Relaxed structures from a DFT study of SiI3N(CH3)2 adsorbed on Si-terminated TiSi(210) (axes b < c < a)

They can include metastable forms and reference structures, such as a clean host or a free molecule. Learned potentials proposed many of the starting structures, and made any amorphous part.

A slab (C2H6I3NSi33Ti32), relaxed in rev-vdW-DF2 with the first 36 atoms held:
77
Lattice="10.9641 0 0 -4.5495 8.8918 0 0 0 27.5" pbc="T T F"
Si -0.157 1.901 6
Si 4.657 3.206 6
Si -2.432 6.347 6
Si 2.382 7.652 6
Ti 2.087 3.151 6.142
Ti 6.984 4.295 6.142
Ti -0.188 7.597 6.142
Ti 4.709 8.741 6.142
Ti 1.447 0.019 6.636
Ti 6.344 1.162 6.636
Ti -0.828 4.465 6.636
Ti 4.069 5.608 6.636
Si 3.774 1.107 6.778
Si 8.588 2.413 6.778
Si 1.499 5.553 6.778
Si 6.313 6.859 6.778
Si 8.401 0.67 8.426
Si 2.251 1.975 8.426
Si 6.126 5.116 8.426
Si -0.024 6.421 8.426
Ti -0.319 1.92 8.568
Ti 4.578 3.064 8.568
Ti -2.594 6.366 8.568
Ti 2.303 7.51 8.568
Ti 7.73 3.234 9.062
Ti 1.663 4.377 9.062
Ti 5.455 7.68 9.062
Ti -0.612 8.823 9.062
Si 6.182 1.181 9.204
Si -0.907 4.322 9.204
Si 3.907 5.627 9.204
Si -3.182 8.768 9.204
Si -0.155 0.744 10.852
Si 3.72 3.885 10.852
Si -2.43 5.19 10.852
Si 1.445 8.331 10.852
Ti 8.23 0.691 11.046
Ti 2.172 1.826 11.032
Ti 5.957 5.147 11.034
Ti -0.103 6.271 11.035
Ti 5.32 2.001 11.492
Ti -0.745 3.141 11.496
Ti 3.05 6.453 11.517
Ti -3.023 7.587 11.503
Si 7.629 3.129 11.647
Si 1.519 4.351 11.617
Si -0.757 8.794 11.618
Si 5.348 7.582 11.668
Ti 3.578 3.925 13.343
Ti -0.214 0.651 13.355
Ti -2.49 5.091 13.354
Ti 1.311 8.381 13.351
Si 1.312 2.735 13.52
Si 6.164 3.923 13.453
Si -0.965 7.179 13.525
Si 3.902 8.397 13.551
Ti 2.929 0.833 13.752
Ti 0.665 5.281 13.754
Ti 7.861 1.946 13.878
Ti 5.599 6.342 13.886
Si 5.197 1.855 14.139
Si -0.918 3.209 14.139
Si 2.936 6.31 14.19
Si -3.205 7.657 14.16
I 5.378 5.514 16.665
I 7.7 2.009 16.849
H -0.043 5.239 16.765
H -1.382 7.226 16.805
H -0.736 3.658 17.205
N -2.079 5.3 17.276
H -3.081 7.172 17.328
C -0.745 4.728 17.449
C -2.084 6.748 17.508
Si 7.472 4.408 17.651
H -0.377 4.865 18.483
H -1.774 6.989 18.542
I 7.066 4.218 20.107

A slab (C2H6I3NSi33Ti32), relaxed in rev-vdW-DF2 with the first 36 atoms held:
77
Lattice="10.9641 0 0 -4.5495 8.8918 0 0 0 27.5" pbc="T T F"
Si -0.157 1.901 6
Si 4.657 3.206 6
Si -2.432 6.347 6
Si 2.382 7.652 6
Ti 2.087 3.151 6.142
Ti 6.984 4.295 6.142
Ti -0.188 7.597 6.142
Ti 4.709 8.741 6.142
Ti 1.447 0.019 6.636
Ti 6.344 1.162 6.636
Ti -0.828 4.465 6.636
Ti 4.069 5.608 6.636
Si 3.774 1.107 6.778
Si 8.588 2.413 6.778
Si 1.499 5.553 6.778
Si 6.313 6.859 6.778
Si 8.401 0.67 8.426
Si 2.251 1.975 8.426
Si 6.126 5.116 8.426
Si -0.024 6.421 8.426
Ti -0.319 1.92 8.568
Ti 4.578 3.064 8.568
Ti -2.594 6.366 8.568
Ti 2.303 7.51 8.568
Ti 7.73 3.234 9.062
Ti 1.663 4.377 9.062
Ti 5.455 7.68 9.062
Ti -0.612 8.823 9.062
Si 6.182 1.181 9.204
Si -0.907 4.322 9.204
Si 3.907 5.627 9.204
Si -3.182 8.768 9.204
Si -0.155 0.744 10.852
Si 3.72 3.885 10.852
Si -2.43 5.19 10.852
Si 1.445 8.331 10.852
Ti 8.23 0.692 11.029
Ti 2.176 1.823 11.04
Ti 5.958 5.141 11.04
Ti -0.102 6.268 11.03
Ti 5.326 1.997 11.521
Ti -0.736 3.139 11.47
Ti 3.042 6.452 11.521
Ti -3.023 7.583 11.507
Si 7.627 3.129 11.648
Si 5.344 7.584 11.629
Si -0.754 8.788 11.627
Si 1.519 4.359 11.652
Ti -0.195 0.62 13.344
Ti -2.494 5.078 13.338
Ti 3.597 3.921 13.356
Ti 1.314 8.361 13.36
Si 1.335 2.712 13.507
Si 6.17 3.928 13.504
Si -0.959 7.157 13.503
Si 3.905 8.379 13.528
Ti 2.945 0.815 13.776
Ti 5.594 6.355 13.771
Ti 7.87 1.933 13.874
Ti 0.66 5.253 13.878
Si -0.911 3.146 14.063
Si 5.22 1.846 14.204
Si 2.978 6.285 14.198
Si -3.196 7.615 14.185
H 2.036 1.348 16.482
I 7.737 2.458 16.734
I 0.083 5.359 16.762
H 1.915 3.068 16.937
H -4.32 8.728 16.863
C 1.647 2.051 17.245
N 0.202 1.885 17.347
C -0.181 0.501 17.642
Si -0.905 3.154 17.623
H 9.692 0.386 17.65
H 2.147 1.821 18.204
H 0.214 0.185 18.624
I -1.329 3.597 20.044

A slab (C2H6I3NSi33Ti32), relaxed in rev-vdW-DF2 with the first 36 atoms held:
77
Lattice="10.9641 0 0 -4.5495 8.8918 0 0 0 27.5" pbc="T T F"
Si -0.157 1.901 6
Si 4.657 3.206 6
Si -2.432 6.347 6
Si 2.382 7.652 6
Ti 2.087 3.151 6.142
Ti 6.984 4.295 6.142
Ti -0.188 7.597 6.142
Ti 4.709 8.741 6.142
Ti 1.447 0.019 6.636
Ti 6.344 1.162 6.636
Ti -0.828 4.465 6.636
Ti 4.069 5.608 6.636
Si 3.774 1.107 6.778
Si 8.588 2.413 6.778
Si 1.499 5.553 6.778
Si 6.313 6.859 6.778
Si 8.401 0.67 8.426
Si 2.251 1.975 8.426
Si 6.126 5.116 8.426
Si -0.024 6.421 8.426
Ti -0.319 1.92 8.568
Ti 4.578 3.064 8.568
Ti -2.594 6.366 8.568
Ti 2.303 7.51 8.568
Ti 7.73 3.234 9.062
Ti 1.663 4.377 9.062
Ti 5.455 7.68 9.062
Ti -0.612 8.823 9.062
Si 6.182 1.181 9.204
Si -0.907 4.322 9.204
Si 3.907 5.627 9.204
Si -3.182 8.768 9.204
Si -0.155 0.744 10.852
Si 3.72 3.885 10.852
Si -2.43 5.19 10.852
Si 1.445 8.331 10.852
Ti 8.233 0.698 11.039
Ti 2.174 1.824 11.041
Ti 5.955 5.142 11.029
Ti -0.105 6.269 11.03
Ti 5.315 2.001 11.509
Ti -0.745 3.148 11.519
Ti 3.049 6.456 11.471
Ti -3.019 7.582 11.52
Si 7.619 3.139 11.628
Si 1.517 4.354 11.646
Si -0.755 8.788 11.628
Si 5.357 7.575 11.653
Ti 3.59 3.904 13.339
Ti 1.321 8.376 13.344
Ti -0.202 0.628 13.356
Ti -2.487 5.071 13.36
Si 1.313 2.707 13.504
Si 6.174 3.927 13.501
Si -0.95 7.157 13.531
Si 3.912 8.388 13.507
Ti 2.946 0.82 13.773
Ti 7.865 1.911 13.774
Ti 0.692 5.252 13.875
Ti 5.58 6.352 13.876
Si 2.95 6.316 14.064
Si 5.237 1.849 14.186
Si -0.935 3.16 14.203
Si -3.195 7.635 14.196
H 7.783 0.863 16.497
I 1.044 4.829 16.733
I 5.328 5.814 16.76
H 5.501 0.295 16.867
H 4.552 8.642 16.952
C 8.118 0.129 17.256
N 2.585 7.948 17.343
Si 2.965 6.308 17.625
H 0.501 7.633 17.615
C 1.238 8.447 17.633
H 8.219 0.66 18.221
H 5.753 0.039 18.626
I 3.074 5.709 20.047

A slab (C2H6I3NSi33Ti32), relaxed in rev-vdW-DF2 with the first 36 atoms held:
77
Lattice="10.9641 0 0 -4.5495 8.8918 0 0 0 27.5" pbc="T T F"
Si -0.157 1.901 6
Si 4.657 3.206 6
Si -2.432 6.347 6
Si 2.382 7.652 6
Ti 2.087 3.151 6.142
Ti 6.984 4.295 6.142
Ti -0.188 7.597 6.142
Ti 4.709 8.741 6.142
Ti 1.447 0.019 6.636
Ti 6.344 1.162 6.636
Ti -0.828 4.465 6.636
Ti 4.069 5.608 6.636
Si 3.774 1.107 6.778
Si 8.588 2.413 6.778
Si 1.499 5.553 6.778
Si 6.313 6.859 6.778
Si 8.401 0.67 8.426
Si 2.251 1.975 8.426
Si 6.126 5.116 8.426
Si -0.024 6.421 8.426
Ti -0.319 1.92 8.568
Ti 4.578 3.064 8.568
Ti -2.594 6.366 8.568
Ti 2.303 7.51 8.568
Ti 7.73 3.234 9.062
Ti 1.663 4.377 9.062
Ti 5.455 7.68 9.062
Ti -0.612 8.823 9.062
Si 6.182 1.181 9.204
Si -0.907 4.322 9.204
Si 3.907 5.627 9.204
Si -3.182 8.768 9.204
Si -0.155 0.744 10.852
Si 3.72 3.885 10.852
Si -2.43 5.19 10.852
Si 1.445 8.331 10.852
Ti 8.228 0.7 11.033
Ti 2.174 1.821 11.043
Ti 5.954 5.143 11.032
Ti -0.102 6.266 11.03
Ti 5.315 2.001 11.498
Ti -0.748 3.145 11.505
Ti 3.043 6.445 11.486
Ti -3.021 7.587 11.513
Si 7.618 3.136 11.629
Si 1.514 4.35 11.645
Si 5.346 7.582 11.615
Si -0.749 8.785 11.633
Ti 3.593 3.909 13.34
Ti -0.203 0.616 13.35
Ti -2.49 5.07 13.352
Ti 1.321 8.365 13.416
Si 1.306 2.713 13.511
Si 6.182 3.933 13.522
Si -0.961 7.157 13.512
Si 3.916 8.354 13.482
Ti 2.92 0.816 13.764
Ti 7.844 1.889 13.774
Ti 5.601 6.356 13.758
Ti 0.672 5.251 13.867
Si 5.191 1.885 14.142
Si 2.994 6.253 14.12
Si -0.959 3.133 14.16
Si -3.198 7.62 14.195
H 5.386 6.433 16.323
H 4.429 4.207 16.595
I 1.661 8.819 16.551
I 0.301 5.071 16.705
H 4.546 7.855 17.008
C 4.801 6.804 17.196
N 3.613 5.987 17.37
C 3.919 4.566 17.51
H 3.003 3.974 17.642
Si 2.063 6.612 17.727
H 5.47 6.743 18.074
H 4.581 4.387 18.376
I 1.591 6.753 20.17

A slab (C2H6I3NSi33Ti32), relaxed in rev-vdW-DF2 with the first 36 atoms held:
77
Lattice="10.9641 0 0 -4.5495 8.8918 0 0 0 27.5" pbc="T T F"
Si -0.157 1.901 6
Si 4.657 3.206 6
Si -2.432 6.347 6
Si 2.382 7.652 6
Ti 2.087 3.151 6.142
Ti 6.984 4.295 6.142
Ti -0.188 7.597 6.142
Ti 4.709 8.741 6.142
Ti 1.447 0.019 6.636
Ti 6.344 1.162 6.636
Ti -0.828 4.465 6.636
Ti 4.069 5.608 6.636
Si 3.774 1.107 6.778
Si 8.588 2.413 6.778
Si 1.499 5.553 6.778
Si 6.313 6.859 6.778
Si 8.401 0.67 8.426
Si 2.251 1.975 8.426
Si 6.126 5.116 8.426
Si -0.024 6.421 8.426
Ti -0.319 1.92 8.568
Ti 4.578 3.064 8.568
Ti -2.594 6.366 8.568
Ti 2.303 7.51 8.568
Ti 7.73 3.234 9.062
Ti 1.663 4.377 9.062
Ti 5.455 7.68 9.062
Ti -0.612 8.823 9.062
Si 6.182 1.181 9.204
Si -0.907 4.322 9.204
Si 3.907 5.627 9.204
Si -3.182 8.768 9.204
Si -0.155 0.744 10.852
Si 3.72 3.885 10.852
Si -2.43 5.19 10.852
Si 1.445 8.331 10.852
Ti 8.233 0.698 11.039
Ti 2.174 1.824 11.041
Ti 5.955 5.142 11.029
Ti -0.105 6.27 11.03
Ti 5.315 2.001 11.509
Ti -0.745 3.148 11.52
Ti 3.049 6.456 11.471
Ti -3.019 7.582 11.52
Si 7.62 3.139 11.628
Si 1.517 4.354 11.646
Si -0.755 8.788 11.628
Si 5.357 7.574 11.653
Ti 3.591 3.904 13.339
Ti 1.32 8.376 13.344
Ti -0.202 0.628 13.355
Ti -2.487 5.072 13.36
Si 1.313 2.707 13.505
Si 6.174 3.927 13.502
Si -0.951 7.158 13.53
Si 3.912 8.388 13.506
Ti 2.946 0.82 13.773
Ti 7.865 1.911 13.774
Ti 0.692 5.252 13.875
Ti 5.579 6.353 13.876
Si 2.95 6.317 14.064
Si 5.237 1.849 14.186
Si -0.934 3.16 14.204
Si -3.195 7.635 14.197
H 7.771 0.865 16.482
I 1.041 4.838 16.733
I 5.328 5.822 16.762
H 5.49 0.289 16.869
H 4.547 8.649 16.93
C 8.116 0.137 17.242
N 2.585 7.956 17.346
Si 2.964 6.315 17.625
C 1.24 8.457 17.646
H 0.506 7.64 17.654
H 8.227 0.675 18.202
H 5.767 0.068 18.63
I 3.071 5.717 20.048
